Relaxed structures from a DFT study of these cases:
- a 2-atom Mo cluster on fluorinated α-Al2O3(0001), with 15.3 bridging F per nm²
- a single Mo adatom on fluorinated α-Al2O3(0001), with 15.3 bridging F per nm²
- a 3-atom Mo cluster on fluorinated α-Al2O3(0001), with 15.3 bridging F per nm²
- a 4-atom Mo cluster on fluorinated α-Al2O3(0001), with 15.3 bridging F per nm²
- a 5-atom Mo cluster on fluorinated α-Al2O3(0001), with 15.3 bridging F per nm²
- a 6-atom Mo cluster on fluorinated α-Al2O3(0001), with 15.3 bridging F per nm²

They can include metastable forms and reference structures, such as a clean host or a free molecule. Learned potentials proposed many of the starting structures, and made any amorphous part.

A slab (Al42F42Mo5O42), relaxed in r2SCAN+rVV10 with the first 28 atoms held:
131
Lattice="12.5758 0 0 -6.2879 10.891 0 0 0 24.8" pbc="T T F"
F 10.911 0.64 2
F 1.388 1.123 2
F 3.873 1.349 2
F 6.419 2.195 2
F 9.472 2.679 2
F -0.618 2.905 2
F 1.928 3.751 2
F 4.981 4.235 2
F 7.466 4.461 2
F -2.564 5.307 2
F 0.489 5.791 2
F 2.975 6.017 2
F 5.521 6.863 2
F -4.002 7.347 2
F -1.516 7.573 2
F 1.03 8.419 2
F 4.082 8.903 2
F 6.568 9.129 2
F -3.462 9.975 2
F -0.409 10.458 2
F 2.077 10.684 2
Al 5.39 1.037 2.824
Al 0.899 2.593 2.824
Al 8.984 4.149 2.824
Al 4.492 5.705 2.824
Al 0.001 7.261 2.824
Al -4.49 8.817 2.824
Al 3.594 10.373 2.824
Al 10.777 2.077 3.147
Al -2.695 6.743 3.15
Al 5.391 8.293 3.143
Al 0.897 9.852 3.146
Al 2.705 0.543 3.16
Al 6.266 3.626 3.16
Al 1.814 5.169 3.161
O 4.29 0.041 4.033
O 0.586 4.04 4.036
O 5.903 5.254 4.03
O 6.789 0.543 4.067
O 9.602 0.922 4.071
O -0.225 1.629 4.076
O 2.27 2.111 4.085
O 5.12 2.47 4.065
O 7.874 3.193 4.072
O 10.363 3.664 4.069
O 3.387 4.752 4.075
O 8.713 5.596 4.072
O -1.113 6.303 4.08
O 1.382 6.774 4.079
O 4.22 7.163 4.06
O 6.978 7.867 4.073
O -3.104 8.332 4.074
O -0.27 8.695 4.07
O 2.482 9.41 4.071
O 4.98 9.888 4.071
O -4.768 10.261 4.078
Al 8.077 1.561 4.875
Al -0.905 4.661 4.859
Al 7.186 6.226 4.873
Al 2.701 7.771 4.87
Al -1.787 9.332 4.864
Al 6.284 10.889 4.857
Al 3.604 3.127 5.109
Al 5.398 1.043 5.386
Al 0.903 2.603 5.403
Al 8.962 4.157 5.424
Al 4.512 5.696 5.395
Al 0.001 7.248 5.434
Al -4.493 8.816 5.422
Al 3.578 10.369 5.424
O 3.917 1.616 6.148
O 11.179 0.484 6.245
O 6.692 2.03 6.245
O 9.187 2.526 6.247
O 2.12 3.611 6.184
O 4.764 4.131 6.17
O 7.456 4.789 6.249
O 2.991 6.352 6.229
O 5.801 6.726 6.237
O -0.692 10.291 6.248
O 8.358 0.113 6.258
O 1.113 0.956 6.293
O -0.635 3.219 6.256
O -2.293 5.153 6.25
O 0.224 5.612 6.283
O 8.297 7.193 6.254
O -1.526 7.889 6.257
O 1.294 8.257 6.26
O 3.798 8.747 6.256
O 6.571 9.451 6.273
O -3.206 9.827 6.259
Al 2.787 0.637 7.003
Al 10.752 2.083 7.141
Al 6.171 3.624 7.118
Al 1.9 5.119 7.062
Al -2.709 6.746 7.164
Al 5.375 8.283 7.161
Al 0.887 9.856 7.165
Al -0.907 4.676 7.444
Al 6.257 10.878 7.443
Al 8.053 1.58 7.47
Al 7.167 6.204 7.465
Al 2.674 7.76 7.467
Al -1.82 9.351 7.462
F 7.057 0.403 8.329
F 9.578 1.274 8.32
F -0.508 1.459 8.319
F 2.57 1.978 8.34
F 7.541 3.036 8.303
F -1.912 3.52 8.334
F 3.143 4.601 8.337
F 6.122 5.067 8.32
F 8.685 5.921 8.326
F -1.394 6.12 8.334
F 1.68 6.549 8.292
F 4.188 7.463 8.325
F 6.683 7.676 8.327
F -2.828 8.19 8.33
F -0.321 9.057 8.34
F 2.176 9.212 8.337
F 5.239 9.735 8.318
F -2.375 10.818 8.324
F 5.093 2.772 8.418
F 0.56 4.316 8.459
F -4.905 10.653 8.539
Al 3.633 3.192 9.262
Mo 1.597 1.109 10.302
Mo 0.819 3.464 10.597
Mo 2.803 3.221 11.732
Mo 0.49 1.624 12.173
Mo 2.82 0.988 12.376

A slab (Al42F42Mo5O42), relaxed in PBEsol with the first 28 atoms held:
131
Lattice="12.5758 0 0 -6.2879 10.891 0 0 0 24.8" pbc="T T F"
F 10.911 0.64 2
F 1.388 1.123 2
F 3.873 1.349 2
F 6.419 2.195 2
F 9.472 2.679 2
F -0.618 2.905 2
F 1.928 3.751 2
F 4.981 4.235 2
F 7.466 4.461 2
F -2.564 5.307 2
F 0.489 5.791 2
F 2.975 6.017 2
F 5.521 6.863 2
F -4.002 7.347 2
F -1.516 7.573 2
F 1.03 8.419 2
F 4.082 8.903 2
F 6.568 9.129 2
F -3.462 9.975 2
F -0.409 10.458 2
F 2.077 10.684 2
Al 5.39 1.037 2.824
Al 0.899 2.593 2.824
Al 8.984 4.149 2.824
Al 4.492 5.705 2.824
Al 0.001 7.261 2.824
Al -4.49 8.817 2.824
Al 3.594 10.373 2.824
Al 2.695 0.519 3.168
Al 10.781 2.075 3.167
Al 6.289 3.63 3.168
Al 1.797 5.186 3.168
Al -2.693 6.742 3.167
Al 5.39 8.299 3.167
Al 0.899 9.854 3.167
O 4.28 0.077 4.079
O 6.777 0.556 4.079
O 9.605 0.923 4.079
O -0.211 1.633 4.079
O 2.286 2.112 4.079
O 5.114 2.479 4.078
O 7.873 3.189 4.079
O 10.37 3.667 4.078
O 0.623 4.034 4.079
O 3.383 4.746 4.079
O 5.879 5.227 4.084
O 8.708 5.591 4.08
O -1.109 6.3 4.079
O 1.388 6.779 4.079
O 4.218 7.147 4.083
O 6.975 7.855 4.081
O -3.105 8.334 4.081
O -0.276 8.702 4.079
O 2.483 9.413 4.077
O 4.981 9.892 4.08
O -4.767 10.257 4.08
Al 0.001 0 4.905
Al 8.084 1.556 4.904
Al 3.594 3.113 4.904
Al -0.897 4.667 4.904
Al 7.191 6.223 4.905
Al 2.694 7.78 4.903
Al -1.796 9.336 4.904
Al 5.39 1.036 5.438
Al 0.899 2.593 5.439
Al 8.985 4.147 5.438
Al 4.494 5.705 5.443
Al 0.001 7.26 5.44
Al -4.489 8.816 5.438
Al 3.591 10.377 5.436
O 8.358 0.113 6.263
O 11.19 0.482 6.264
O 1.112 0.957 6.264
O 3.869 1.669 6.262
O 6.698 2.037 6.263
O 9.196 2.515 6.263
O -0.622 3.225 6.263
O 2.207 3.595 6.263
O 4.705 4.07 6.263
O 7.461 4.777 6.262
O -2.282 5.151 6.259
O 0.216 5.627 6.264
O 2.972 6.336 6.265
O 5.806 6.713 6.284
O 8.295 7.183 6.272
O -1.523 7.892 6.265
O 1.308 8.26 6.266
O 3.801 8.741 6.255
O 6.565 9.444 6.266
O -3.182 9.817 6.263
O -0.684 10.294 6.264
Al 2.698 0.518 7.187
Al 10.779 2.076 7.192
Al 6.285 3.622 7.19
Al 1.798 5.185 7.192
Al -2.689 6.738 7.186
Al 5.374 8.309 7.169
Al 0.899 9.852 7.192
Al -0.001 0.007 7.513
Al 8.085 1.554 7.507
Al 3.591 3.11 7.508
Al -0.896 4.668 7.508
Al 7.194 6.2 7.513
Al 2.695 7.777 7.51
Al -1.794 9.336 7.509
F 7.053 0.398 8.35
F 9.602 1.241 8.35
F -0.485 1.477 8.349
F 2.559 1.952 8.347
F 5.108 2.787 8.347
F 7.598 3.025 8.348
F -1.932 3.514 8.348
F 3.11 4.582 8.349
F 6.145 5.061 8.343
F 8.719 5.889 8.335
F -1.376 6.145 8.343
F 4.225 7.462 8.334
F 2.212 9.249 8.35
F 5.253 9.729 8.336
F -4.767 10.562 8.34
F -2.28 10.808 8.348
F 0.62 4.351 8.35
F 1.665 6.622 8.351
F 6.729 7.704 8.389
F -2.837 8.182 8.351
F -0.279 9.018 8.35
Mo 7.307 8.142 10.69
Mo 7.207 6.503 12.187
Mo 5.978 8.775 12.465
Mo -4.769 10.023 12.451
Mo -4.02 8.02 13.21

A slab (Al42F42Mo5O42), relaxed in rev-vdW-DF2 with the first 28 atoms held:
131
Lattice="12.5758 0 0 -6.2879 10.891 0 0 0 24.8" pbc="T T F"
F 10.911 0.64 2
F 1.388 1.123 2
F 3.873 1.349 2
F 6.419 2.195 2
F 9.472 2.679 2
F -0.618 2.905 2
F 1.928 3.751 2
F 4.981 4.235 2
F 7.466 4.461 2
F -2.564 5.307 2
F 0.489 5.791 2
F 2.975 6.017 2
F 5.521 6.863 2
F -4.002 7.347 2
F -1.516 7.573 2
F 1.03 8.419 2
F 4.082 8.903 2
F 6.568 9.129 2
F -3.462 9.975 2
F -0.409 10.458 2
F 2.077 10.684 2
Al 5.39 1.037 2.824
Al 0.899 2.593 2.824
Al 8.984 4.149 2.824
Al 4.492 5.705 2.824
Al 0.001 7.261 2.824
Al -4.49 8.817 2.824
Al 3.594 10.373 2.824
Al 2.696 0.519 3.177
Al 10.78 2.075 3.176
Al 6.289 3.63 3.177
Al 1.797 5.186 3.177
Al -2.693 6.742 3.176
Al 5.39 8.299 3.176
Al 0.899 9.854 3.176
O 4.279 0.076 4.09
O 6.778 0.555 4.09
O 9.604 0.924 4.09
O -0.212 1.632 4.089
O 2.287 2.111 4.09
O 5.114 2.48 4.089
O 7.873 3.188 4.09
O 10.371 3.667 4.089
O 0.622 4.036 4.09
O 3.382 4.745 4.09
O 5.88 5.225 4.093
O 8.708 5.592 4.089
O -1.11 6.3 4.09
O 1.389 6.779 4.09
O 4.218 7.148 4.093
O 6.974 7.855 4.09
O -3.103 8.334 4.09
O -0.276 8.703 4.091
O 2.482 9.412 4.089
O 4.982 9.891 4.09
O -4.768 10.259 4.09
Al 0.001 0.002 4.918
Al 8.084 1.556 4.919
Al 3.594 3.112 4.918
Al -0.897 4.668 4.919
Al 7.19 6.223 4.915
Al 2.694 7.78 4.918
Al -1.795 9.335 4.919
Al 5.391 1.036 5.457
Al 0.899 2.594 5.457
Al 8.985 4.146 5.456
Al 4.494 5.705 5.46
Al 0.002 7.26 5.459
Al -4.489 8.816 5.455
Al 3.591 10.377 5.454
O 8.358 0.111 6.286
O 11.189 0.485 6.285
O 1.113 0.958 6.284
O 3.868 1.668 6.283
O 6.697 2.038 6.285
O 9.198 2.514 6.286
O -0.623 3.224 6.286
O 2.206 3.596 6.285
O 4.707 4.07 6.286
O 7.458 4.775 6.281
O -2.283 5.151 6.28
O 0.218 5.627 6.286
O 2.971 6.335 6.287
O 5.804 6.713 6.3
O 8.296 7.184 6.29
O -1.522 7.891 6.288
O 1.308 8.262 6.287
O 3.804 8.741 6.279
O 6.564 9.443 6.285
O -3.182 9.818 6.283
O -0.681 10.294 6.286
Al 2.699 0.518 7.208
Al 10.78 2.077 7.218
Al 6.285 3.623 7.217
Al 1.798 5.185 7.218
Al -2.69 6.737 7.209
Al 5.376 8.307 7.193
Al 0.9 9.852 7.218
Al -0.002 0.006 7.539
Al 8.086 1.554 7.54
Al 3.591 3.11 7.539
Al -0.896 4.668 7.541
Al 7.193 6.201 7.535
Al 2.696 7.777 7.541
Al -1.793 9.336 7.541
F 7.042 0.403 8.38
F 9.605 1.226 8.379
F -0.472 1.484 8.378
F 2.545 1.956 8.376
F 5.109 2.776 8.379
F 7.609 3.034 8.378
F -1.944 3.519 8.378
F 0.622 4.338 8.38
F 3.119 4.589 8.38
F 6.135 5.07 8.374
F 8.717 5.876 8.359
F -1.369 6.154 8.372
F 1.655 6.627 8.383
F 4.228 7.45 8.367
F 6.739 7.708 8.406
F -2.856 8.187 8.377
F -0.277 9.003 8.38
F 2.225 9.258 8.379
F 5.245 9.732 8.367
F -4.764 10.543 8.36
F -2.271 10.816 8.376
Mo 7.575 8.304 10.649
Mo -4.286 10.318 12.198
Mo 7.709 6.753 12.254
Mo 6.485 9.058 12.551
Mo -3.398 8.357 12.975

A slab (Al42F42Mo6O42), relaxed in r2SCAN+rVV10 with the first 28 atoms held:
132
Lattice="12.5758 0 0 -6.2879 10.891 0 0 0 24.8" pbc="T T F"
F 10.911 0.64 2
F 1.388 1.123 2
F 3.873 1.349 2
F 6.419 2.195 2
F 9.472 2.679 2
F -0.618 2.905 2
F 1.928 3.751 2
F 4.981 4.235 2
F 7.466 4.461 2
F -2.564 5.307 2
F 0.489 5.791 2
F 2.975 6.017 2
F 5.521 6.863 2
F -4.002 7.347 2
F -1.516 7.573 2
F 1.03 8.419 2
F 4.082 8.903 2
F 6.568 9.129 2
F -3.462 9.975 2
F -0.409 10.458 2
F 2.077 10.684 2
Al 5.39 1.037 2.824
Al 0.899 2.593 2.824
Al 8.984 4.149 2.824
Al 4.492 5.705 2.824
Al 0.001 7.261 2.824
Al -4.49 8.817 2.824
Al 3.594 10.373 2.824
Al 2.696 0.519 3.152
Al 10.781 2.075 3.153
Al 6.288 3.63 3.151
Al 1.797 5.187 3.152
Al -2.694 6.742 3.153
Al 5.39 8.299 3.151
Al 0.899 9.853 3.152
O 4.28 0.075 4.066
O 6.778 0.555 4.064
O 9.605 0.925 4.065
O -0.211 1.632 4.065
O 2.287 2.112 4.065
O 5.113 2.479 4.065
O 7.872 3.19 4.069
O 10.371 3.669 4.066
O 0.622 4.035 4.066
O 3.382 4.744 4.065
O 5.881 5.223 4.066
O 8.704 5.591 4.069
O -1.11 6.299 4.065
O 1.389 6.78 4.065
O 4.217 7.147 4.066
O 6.974 7.856 4.065
O -3.103 8.335 4.065
O -0.276 8.703 4.065
O 2.483 9.412 4.065
O 4.982 9.892 4.064
O -4.767 10.259 4.065
Al 0.001 0.001 4.88
Al 8.086 1.554 4.88
Al 3.594 3.112 4.879
Al -0.897 4.668 4.882
Al 7.185 6.227 4.879
Al 2.696 7.781 4.883
Al -1.795 9.333 4.882
Al 5.388 1.032 5.422
Al 0.899 2.593 5.426
Al 8.984 4.15 5.428
Al 4.491 5.707 5.423
Al 0.003 7.261 5.426
Al -4.489 8.818 5.424
Al 3.594 10.374 5.425
O 8.362 0.114 6.241
O 11.188 0.485 6.241
O 1.113 0.96 6.24
O 3.87 1.667 6.24
O 6.698 2.033 6.233
O 9.196 2.518 6.242
O -0.621 3.224 6.241
O 2.208 3.594 6.241
O 4.709 4.072 6.236
O -2.285 5.149 6.242
O 0.215 5.627 6.238
O 2.972 6.338 6.236
O 5.803 6.703 6.241
O 8.302 7.183 6.239
O -1.518 7.891 6.241
O 1.309 8.264 6.24
O 3.808 8.742 6.237
O 6.564 9.449 6.236
O -3.183 9.817 6.24
O -0.683 10.295 6.241
O 7.457 4.781 6.255
Al 6.288 3.615 7.135
Al 2.695 0.515 7.164
Al 10.781 2.076 7.164
Al 1.798 5.19 7.16
Al -2.689 6.741 7.165
Al 5.391 8.303 7.153
Al 0.901 9.854 7.164
Al 0 0.002 7.474
Al 8.086 1.557 7.477
Al 3.589 3.103 7.476
Al -0.892 4.666 7.479
Al 7.197 6.235 7.475
Al 2.696 7.78 7.481
Al -1.794 9.335 7.477
F 7.056 0.404 8.308
F 9.599 1.248 8.313
F -0.485 1.468 8.31
F 2.56 1.953 8.307
F 5.117 2.801 8.294
F 7.591 3.035 8.297
F -1.922 3.513 8.31
F 0.627 4.351 8.304
F 3.136 4.595 8.291
F 6.127 5.084 8.331
F 8.702 5.907 8.308
F -1.379 6.135 8.31
F 1.661 6.625 8.302
F 4.223 7.455 8.285
F 6.708 7.703 8.3
F -2.823 8.178 8.309
F -0.279 9.023 8.31
F 2.213 9.251 8.309
F 5.259 9.736 8.306
F -4.775 10.574 8.308
F -2.283 10.803 8.309
Mo 5.035 5.207 10.566
Mo 5.467 6.896 12.072
Mo 3.126 6.147 12.22
Mo 5.992 4.186 12.405
Mo 3.537 4.04 12.477
Mo 5.084 5.628 13.96

A slab (Al42F42Mo6O42), relaxed in r2SCAN+rVV10 with the first 28 atoms held:
132
Lattice="12.5758 0 0 -6.2879 10.891 0 0 0 24.8" pbc="T T F"
F 10.911 0.64 2
F 1.388 1.123 2
F 3.873 1.349 2
F 6.419 2.195 2
F 9.472 2.679 2
F -0.618 2.905 2
F 1.928 3.751 2
F 4.981 4.235 2
F 7.466 4.461 2
F -2.564 5.307 2
F 0.489 5.791 2
F 2.975 6.017 2
F 5.521 6.863 2
F -4.002 7.347 2
F -1.516 7.573 2
F 1.03 8.419 2
F 4.082 8.903 2
F 6.568 9.129 2
F -3.462 9.975 2
F -0.409 10.458 2
F 2.077 10.684 2
Al 5.39 1.037 2.824
Al 0.899 2.593 2.824
Al 8.984 4.149 2.824
Al 4.492 5.705 2.824
Al 0.001 7.261 2.824
Al -4.49 8.817 2.824
Al 3.594 10.373 2.824
Al 2.697 0.519 3.152
Al 10.78 2.075 3.151
Al 6.288 3.631 3.151
Al 1.798 5.186 3.152
Al -2.694 6.743 3.151
Al 5.391 8.298 3.152
Al 0.899 9.854 3.152
O 4.281 0.075 4.064
O 6.779 0.555 4.065
O 9.606 0.925 4.068
O -0.212 1.631 4.067
O 2.286 2.111 4.067
O 5.114 2.479 4.064
O 7.873 3.188 4.064
O 10.372 3.668 4.066
O 0.622 4.035 4.065
O 3.382 4.743 4.065
O 5.88 5.224 4.065
O 8.706 5.592 4.066
O -1.111 6.3 4.064
O 1.388 6.78 4.064
O 4.215 7.148 4.064
O 6.975 7.856 4.065
O -3.103 8.335 4.064
O -0.276 8.703 4.065
O 2.484 9.412 4.066
O 4.982 9.893 4.067
O -4.766 10.26 4.066
Al 0.004 -0.001 4.88
Al 8.083 1.556 4.88
Al 3.596 3.111 4.884
Al -0.897 4.67 4.88
Al 7.185 6.224 4.883
Al 2.696 7.779 4.88
Al -1.796 9.335 4.88
Al 5.391 1.037 5.425
Al 0.902 2.593 5.424
Al 8.979 4.154 5.422
Al 4.493 5.703 5.425
Al 0.001 7.262 5.425
Al -4.489 8.814 5.425
Al 3.594 10.371 5.426
O 8.363 0.114 6.242
O 11.193 0.485 6.25
O 1.107 0.962 6.248
O 3.872 1.668 6.236
O 6.698 2.038 6.24
O 9.192 2.52 6.234
O -0.62 3.221 6.241
O 2.207 3.593 6.239
O 4.706 4.071 6.24
O 7.462 4.781 6.24
O -2.285 5.146 6.244
O 0.214 5.627 6.236
O 2.971 6.338 6.237
O 5.799 6.705 6.239
O 8.299 7.184 6.241
O -1.52 7.891 6.24
O 1.308 8.263 6.239
O 3.808 8.74 6.24
O 6.564 9.445 6.238
O -3.181 9.818 6.236
O -0.682 10.295 6.24
Al 10.765 2.078 7.125
Al 2.702 0.517 7.156
Al 6.288 3.631 7.165
Al 1.802 5.188 7.154
Al -2.696 6.742 7.166
Al 5.388 8.292 7.164
Al 0.9 9.853 7.164
Al 8.081 1.556 7.478
Al 3.594 3.113 7.484
Al -0.898 4.673 7.478
Al 7.187 6.222 7.479
Al 2.695 7.78 7.475
Al -1.793 9.332 7.474
Al 6.297 10.873 7.479
F 7.057 0.399 8.311
F 9.609 1.248 8.298
F -0.491 1.467 8.337
F 2.567 1.946 8.297
F 5.112 2.795 8.307
F 7.603 3.026 8.306
F -1.915 3.494 8.309
F 0.623 4.359 8.297
F 3.11 4.588 8.303
F 6.156 5.067 8.308
F 8.703 5.909 8.308
F -1.383 6.139 8.309
F 1.666 6.625 8.307
F 4.208 7.462 8.307
F 6.7 7.692 8.307
F -2.825 8.182 8.308
F -0.279 9.019 8.309
F 2.211 9.248 8.308
F 5.254 9.732 8.304
F -4.76 10.559 8.296
F -2.278 10.8 8.31
Mo -0.469 2.09 10.715
Mo 1.647 1.225 11.667
Mo 0.774 3.743 11.732
Mo 11.775 0.84 12.635
Mo -0.79 3.053 13.297
Mo 1.382 2.001 13.674

A slab (Al42F42Mo6O42), relaxed in r2SCAN+rVV10 with the first 28 atoms held:
132
Lattice="12.5758 0 0 -6.2879 10.891 0 0 0 24.8" pbc="T T F"
F 10.911 0.64 2
F 1.388 1.123 2
F 3.873 1.349 2
F 6.419 2.195 2
F 9.472 2.679 2
F -0.618 2.905 2
F 1.928 3.751 2
F 4.981 4.235 2
F 7.466 4.461 2
F -2.564 5.307 2
F 0.489 5.791 2
F 2.975 6.017 2
F 5.521 6.863 2
F -4.002 7.347 2
F -1.516 7.573 2
F 1.03 8.419 2
F 4.082 8.903 2
F 6.568 9.129 2
F -3.462 9.975 2
F -0.409 10.458 2
F 2.077 10.684 2
Al 5.39 1.037 2.824
Al 0.899 2.593 2.824
Al 8.984 4.149 2.824
Al 4.492 5.705 2.824
Al 0.001 7.261 2.824
Al -4.49 8.817 2.824
Al 3.594 10.373 2.824
Al 2.695 0.519 3.152
Al 10.781 2.075 3.153
Al 6.288 3.63 3.152
Al 1.797 5.187 3.153
Al -2.693 6.742 3.153
Al 5.39 8.299 3.151
Al 0.899 9.854 3.152
O 4.28 0.076 4.066
O 6.778 0.556 4.063
O 9.605 0.925 4.065
O -0.211 1.632 4.065
O 2.287 2.111 4.064
O 5.113 2.481 4.066
O 7.872 3.189 4.068
O 10.371 3.668 4.065
O 0.622 4.036 4.065
O 3.383 4.744 4.066
O 5.881 5.223 4.066
O 8.705 5.591 4.068
O -1.111 6.3 4.065
O 1.389 6.781 4.065
O 4.217 7.147 4.066
O 6.973 7.856 4.065
O -3.103 8.336 4.065
O -0.276 8.703 4.065
O 2.483 9.412 4.064
O 4.982 9.892 4.064
O -4.767 10.259 4.065
Al 0.001 0 4.881
Al 8.086 1.554 4.88
Al 3.592 3.111 4.882
Al -0.897 4.668 4.88
Al 7.185 6.226 4.877
Al 2.696 7.781 4.882
Al -1.795 9.334 4.882
Al 5.388 1.033 5.423
Al 0.899 2.592 5.425
Al 8.984 4.149 5.427
Al 4.491 5.707 5.425
Al 0.002 7.263 5.425
Al -4.49 8.82 5.425
Al 3.595 10.374 5.425
O 8.362 0.113 6.24
O 11.189 0.484 6.24
O 1.114 0.96 6.239
O 3.871 1.67 6.241
O 6.7 2.033 6.233
O 9.197 2.517 6.241
O -0.621 3.225 6.24
O 2.208 3.593 6.236
O 4.711 4.078 6.245
O -2.286 5.151 6.241
O 0.214 5.629 6.238
O 2.969 6.338 6.236
O 5.802 6.701 6.247
O 8.303 7.184 6.236
O -1.519 7.892 6.239
O 1.308 8.263 6.241
O 3.808 8.742 6.236
O 6.564 9.448 6.238
O -3.183 9.819 6.24
O -0.683 10.295 6.24
O 7.457 4.781 6.253
Al 6.292 3.613 7.135
Al 1.795 5.188 7.149
Al 2.696 0.519 7.164
Al 10.782 2.075 7.164
Al -2.688 6.744 7.163
Al 5.389 8.303 7.162
Al 0.9 9.854 7.164
Al 0.002 0.002 7.476
Al 8.09 1.553 7.478
Al 3.592 3.109 7.484
Al -0.897 4.667 7.476
Al 7.199 6.239 7.469
Al 2.697 7.782 7.479
Al -1.795 9.337 7.477
F 7.055 0.403 8.307
F 9.603 1.244 8.31
F -0.483 1.471 8.307
F 2.562 1.954 8.307
F 5.123 2.798 8.293
F 7.596 3.03 8.299
F -1.926 3.513 8.308
F 0.62 4.358 8.307
F 3.104 4.59 8.29
F 8.704 5.91 8.306
F -1.379 6.137 8.308
F 1.668 6.623 8.312
F 4.217 7.465 8.291
F 6.711 7.702 8.301
F -2.823 8.18 8.307
F -0.281 9.023 8.309
F 2.21 9.251 8.307
F 5.26 9.739 8.309
F -4.772 10.576 8.307
F -2.281 10.804 8.309
F 6.173 5.07 8.356
Mo 5.728 5.038 10.794
Mo 3.4 5.457 11.534
Mo 5.544 6.891 12.154
Mo 5.008 3.514 12.377
Mo 6.179 5.138 13.529
Mo 3.778 5.531 13.666

A slab (Al42F42Mo6O42), relaxed in r2SCAN+rVV10 with the first 28 atoms held:
132
Lattice="12.5758 0 0 -6.2879 10.891 0 0 0 24.8" pbc="T T F"
F 10.911 0.64 2
F 1.388 1.123 2
F 3.873 1.349 2
F 6.419 2.195 2
F 9.472 2.679 2
F -0.618 2.905 2
F 1.928 3.751 2
F 4.981 4.235 2
F 7.466 4.461 2
F -2.564 5.307 2
F 0.489 5.791 2
F 2.975 6.017 2
F 5.521 6.863 2
F -4.002 7.347 2
F -1.516 7.573 2
F 1.03 8.419 2
F 4.082 8.903 2
F 6.568 9.129 2
F -3.462 9.975 2
F -0.409 10.458 2
F 2.077 10.684 2
Al 5.39 1.037 2.824
Al 0.899 2.593 2.824
Al 8.984 4.149 2.824
Al 4.492 5.705 2.824
Al 0.001 7.261 2.824
Al -4.49 8.817 2.824
Al 3.594 10.373 2.824
Al 2.695 0.518 3.153
Al 10.781 2.074 3.153
Al 6.289 3.63 3.152
Al 1.797 5.187 3.153
Al -2.694 6.743 3.152
Al 5.39 8.299 3.152
Al 0.899 9.854 3.152
O 4.28 0.077 4.066
O 6.778 0.556 4.064
O 9.605 0.924 4.065
O -0.211 1.632 4.066
O 2.287 2.112 4.067
O 5.113 2.482 4.068
O 7.873 3.189 4.067
O 10.371 3.668 4.065
O 0.623 4.036 4.067
O 3.383 4.743 4.068
O 5.88 5.222 4.069
O 8.706 5.59 4.067
O -1.111 6.3 4.064
O 1.39 6.78 4.066
O 4.216 7.146 4.068
O 6.974 7.856 4.066
O -3.103 8.336 4.065
O -0.276 8.703 4.066
O 2.482 9.412 4.064
O 4.982 9.892 4.064
O -4.767 10.259 4.065
Al 0.001 0 4.882
Al 8.087 1.554 4.88
Al 3.593 3.11 4.882
Al -0.899 4.668 4.88
Al 7.187 6.225 4.881
Al 2.696 7.783 4.885
Al -1.796 9.335 4.883
Al 5.391 1.033 5.424
Al 0.899 2.592 5.426
Al 8.984 4.148 5.426
Al 4.493 5.708 5.426
Al 0 7.265 5.423
Al -4.49 8.818 5.425
Al 3.595 10.373 5.425
O 8.363 0.112 6.24
O 11.19 0.484 6.24
O 1.114 0.961 6.241
O 3.873 1.67 6.242
O 6.702 2.034 6.234
O 9.197 2.516 6.242
O -0.621 3.226 6.241
O 2.21 3.594 6.246
O -2.287 5.15 6.241
O 0.207 5.629 6.234
O 2.971 6.332 6.243
O 5.803 6.699 6.248
O 8.302 7.184 6.237
O -1.519 7.893 6.24
O 1.308 8.258 6.244
O 3.805 8.741 6.234
O 6.565 9.451 6.238
O -3.183 9.817 6.24
O -0.684 10.295 6.241
O 4.705 4.081 6.257
O 7.462 4.782 6.251
Al 6.3 3.616 7.138
Al 1.781 5.19 7.134
Al 2.695 0.514 7.165
Al 10.781 2.074 7.164
Al -2.689 6.745 7.163
Al 5.392 8.304 7.161
Al 0.899 9.852 7.165
Al 0.002 0.002 7.479
Al 8.091 1.549 7.479
Al 3.6 3.098 7.485
Al -0.905 4.666 7.479
Al 7.198 6.24 7.479
Al 2.697 7.78 7.488
Al -1.794 9.336 7.481
F 7.053 0.402 8.306
F 9.604 1.238 8.31
F -0.481 1.474 8.307
F 2.559 1.954 8.307
F 5.131 2.792 8.293
F 7.604 3.025 8.303
F -1.932 3.511 8.309
F 0.617 4.354 8.302
F 3.077 4.569 8.334
F 8.708 5.908 8.307
F -1.378 6.139 8.306
F 1.662 6.612 8.303
F 4.222 7.472 8.287
F 6.715 7.711 8.296
F -2.825 8.181 8.307
F -0.279 9.019 8.308
F 2.211 9.253 8.308
F 5.256 9.743 8.308
F -4.771 10.573 8.307
F -2.279 10.807 8.306
F 6.191 5.059 8.354
Mo 5.507 4.929 10.782
Mo 3.365 5.059 10.838
Mo 4.569 7.118 12.035
Mo 4.382 3.846 13.003
Mo 5.897 5.574 13.124
Mo 3.136 5.761 13.214
